Relaxed structures: Pm-3m Ti3AlN(100) on Fm-3m Au(100)

1 cell of Ti3AlN(100) on 2 of Au(100), with [001] along [001]; the film is strained by +0.1% and +0.1% in the plane and +0.1% along its normal. The learned potential PET-MAD placed the film on the substrate, for up to three pairs of terminations. DFT then relaxed up to 6 Å on each side of the interface, with the rest of the substrate held and the rest of the film rigid, and the same atoms of each slab alone.

The interface (3 Al, 12 Au, 3 N and 9 Ti atoms), relaxed in r2SCAN+rVV10:
27
Lattice="2.9074 2.9074 0 -2.9074 2.9074 0 0 0 35.84" pbc="T T F"
Au -1.451 4.355 6.648
Au 1.456 4.355 6.648
Au 0.001 2.9 8.685
Au 0.001 5.807 8.685
Au -1.447 1.457 10.753
Au -1.447 4.364 10.753
Au -2.899 2.911 12.782
Au 0.008 2.911 12.782
Au -1.444 1.456 14.825
Au -1.445 4.363 14.789
Au -2.897 2.907 16.92
Au 0.01 2.907 16.919
Ti -1.443 1.453 18.749
Al -1.443 4.361 18.725
N -1.443 1.453 20.791
Ti -2.897 2.906 20.783
Ti 0.011 2.906 20.784
Ti -1.442 1.452 22.843
Al -1.443 4.359 22.841
N -1.442 1.452 24.896
Ti -2.896 2.906 24.899
Ti 0.012 2.905 24.896
Ti -1.441 1.453 26.945
Al -1.439 4.359 26.953
Ti -2.892 2.903 28.807
Ti 0.012 2.904 28.809
N -1.439 1.449 29.144

The strained slab of Pm-3m Ti3AlN(100) alone (3 Al, 3 N and 9 Ti atoms), relaxed in r2SCAN+rVV10:
15
Lattice="2.9074 2.9074 0 -2.9074 2.9074 0 0 0 24" pbc="T T F"
Ti -1.44 1.443 6.816
Al -1.44 4.35 6.853
N -1.44 1.443 8.815
Ti -2.894 2.897 8.872
Ti 0.013 2.897 8.872
Ti -1.44 1.443 10.873
Al -1.44 4.35 10.879
N -1.441 1.443 12.925
Ti -2.894 2.897 12.927
Ti 0.013 2.896 12.925
Ti -1.44 1.444 14.974
Al -1.438 4.351 14.982
Ti -2.891 2.894 16.836
Ti 0.013 2.895 16.838
N -1.438 1.44 17.172

The interface (3 Al, 12 Au, 3 N and 9 Ti atoms), relaxed in r2SCAN+rVV10:
27
Lattice="2.9074 2.9074 0 -2.9074 2.9074 0 0 0 35.84" pbc="T T F"
Au -1.451 4.355 6.519
Au 1.456 4.355 6.519
Au 0.001 2.9 8.556
Au 0.001 5.807 8.556
Au -1.447 1.457 10.624
Au -1.447 4.364 10.624
Au -2.901 2.91 12.663
Au 0.007 2.91 12.663
Au -1.447 1.454 14.696
Au -1.448 4.361 14.696
Au -2.902 2.905 16.615
Au 0.006 2.905 17.032
Ti -1.448 1.45 18.869
Ti -1.448 4.357 18.869
N -2.902 2.904 19.105
Ti -2.902 2.903 21.132
Al 0.005 2.902 21.061
Ti -1.448 1.449 23.128
Ti -1.448 4.355 23.129
N 0.005 5.809 23.194
Ti -2.901 2.902 25.221
Al 0.004 2.901 25.203
Ti -1.45 1.45 27.261
Ti -1.452 4.353 27.258
N 0.001 5.807 27.271
Al 0.006 2.903 29.213
Ti -2.902 2.905 29.278

The strained slab of Pm-3m Ti3AlN(100) alone (3 Al, 3 N and 9 Ti atoms), relaxed in r2SCAN+rVV10:
15
Lattice="2.9074 2.9074 0 -2.9074 2.9074 0 0 0 24" pbc="T T F"
N 0.002 5.802 6.814
Ti -1.453 4.349 7.135
Ti 1.456 4.348 7.135
Al 0.001 2.895 8.992
Ti 0.001 5.803 9.016
Ti -1.452 4.349 11.065
Ti 1.455 4.35 11.066
N 0.001 5.803 11.059
Al 0.002 2.895 13.095
Ti 0.004 5.804 13.114
Ti -1.455 4.347 15.151
Ti 1.455 4.352 15.153
N -0.002 5.801 15.164
Al 0.003 2.897 17.106
Ti 0.003 5.806 17.17
